Crystal record: Fr3HI2 (P-3m1)

This crystal was built from Fr3HCl2 (P-3m1; itself a constructed crystal) by replacing Cl by I.

Our DFT code relaxed the cell in HSE06, with our DFT code's soft PAW datasets, plane waves to 480 eV, Gaussian smearing of 0.02 eV. That geometry also served for PBEsol+SOC (VASP). A copy was also relaxed with r2SCAN (our DFT code) and r2SCAN+SOC (our DFT code).

Computing times, on virtual CPUs of a shared AMD EPYC server
Method | k-points | One run
HSE06 (our DFT code) | 6×6×2 | 41 s on 4 CPUs
r2SCAN (our DFT code) | 6×6×2 | 29 s on 1 CPU
PBEsol+SOC (VASP) | 6×6×2 | not given
HLE17 (VASP) | 6×6×2 | not given
r2SCAN+SOC (our DFT code) | 6×6×2 | 40 s on 2 CPUs
HSEsol (our DFT code) | 5×5×2 | 61 s on 2 CPUs
HSE06+BSE (VASP) | 6×6×2 | not given
One run is the wall time to compute the 6-atom cell from scratch, at fixed geometry with those k-points, plus any analysis of its bands, orbitals and charges, which differs between methods. Semilocal runs correct the energies, forces and stresses of HSEsol (our DFT code) for a coarse k-mesh, and a single run's time leaves them out. The time of a method with +BSE in its name includes its semilocal bands and screening, but not the run whose gap it borrows.

The formation energy's elemental references include the I2 molecule.

Property | HSE06 | r2SCAN | r2SCAN+SOC | PBEsol+SOC
Band gap (eV) | 3.49 | 3.03 | 3.04 | 2.42
Formation energy (eV/atom) | −1.130 | −1.255 | −1.250 | n/a
Volume per atom (Å³) | 53.52 | 52.74 | 52.38 | n/a
Bulk modulus (GPa) | 8 | 8 | n/a | n/a
Harmonic-mean electron mass (m_e) | n/a | 0.441 | 0.442 | n/a
Shear modulus (GPa) | 4 | 4 | n/a | n/a
Debye temperature from elasticity (K) | 77 | 80 | n/a | n/a

In HSE06 the gap is indirect. HLE17 in the program VASP disagrees on the harmonic-mean electron mass, giving 0.566 m_e. Excitons were added by the Bethe-Salpeter equation (HSE06+BSE, in VASP), on r2SCAN bands moved rigidly to the gap of HSE06. In tests, such excitons' binding energies lay 10 to 90% above those of published calculations. The ions are held still. In a polar crystal their screening weakens the real binding, at times severalfold if it is well under 1 eV. The equation's k-mesh and limited bands can put its refractive index 5% off, or 10% near the absorption edge. HSE06's gap is often 1 to 3 eV too narrow in a wide-gap crystal, and about 1 eV in a thin film, which puts the excitons too low by as much, and an index up to 15% too high. In HSE06+BSE, the lowest direct exciton's binding energy is 0.94 eV, the lowest bright exciton's energy is 2.81 eV and the mean refractive index at 589 nm is 2.01. The binding energy counts from the smallest direct gap, and that exciton is bright.

At 0 K, PBEsol in our DFT code finds no imaginary vibration at the zone centre, though the machine-learned potential PET-MAD-S 1.6+D3(BJ) finds it unstable, with imaginary vibration at the zone centre (down to 137i cm⁻¹).

The crystal is trigonal (P-3m1). Its primitive cell in extended XYZ format, in Å:
6
Lattice="5.2875 0 0 -2.6437 4.5791 0 0 0 13.2622" pbc="T T T"
H 0 0 6.631
I 0 3.053 10.805
I 2.644 1.526 2.458
Fr 0 0 0
Fr 0 3.053 4.908
Fr 2.644 1.526 8.354